Relaxed point defects in ZrIrAs (Pnma)

Each is one defect in a periodic cell, named by the atoms that it adds and removes. Nearby atoms may have rearranged, and its site needn't be the most stable one. Unless it was free, the lattice is the bulk crystal's, which may come from another functional.

One interstitial H atom (As8HIr8Zr8), relaxed in r2SCAN with the lattice free:
25
Lattice="13.2733 0 -0.0178 19.91 3.979 -0.0266 19.8998 0 7.5799" pbc="T T T"
Ir 22.315 2.947 0.407
Ir 28.952 2.932 0.398
As 18.203 2.947 0.867
As 24.84 2.931 0.858
Zr 20.058 0.95 1.349
Zr 13.443 0.95 1.35
Zr 16.756 0.95 2.342
Zr 23.41 0.95 2.337
As 34.78 2.901 2.759
As 28.144 2.977 2.768
Ir 32.24 2.927 3.262
Ir 25.604 2.951 3.271
Ir 20.854 0.95 4.28
Ir 27.509 0.95 4.286
H 29.224 0.95 4.257
As 18.349 0.95 4.683
As 24.938 0.95 4.651
Zr 36.321 2.907 5.09
Zr 29.684 2.971 5.099
Zr 33.005 2.944 6.162
Zr 39.642 2.935 6.153
As 34.88 0.95 6.635
As 28.232 0.95 6.694
Ir 24.173 0.95 7.03
Ir 30.784 0.95 6.992
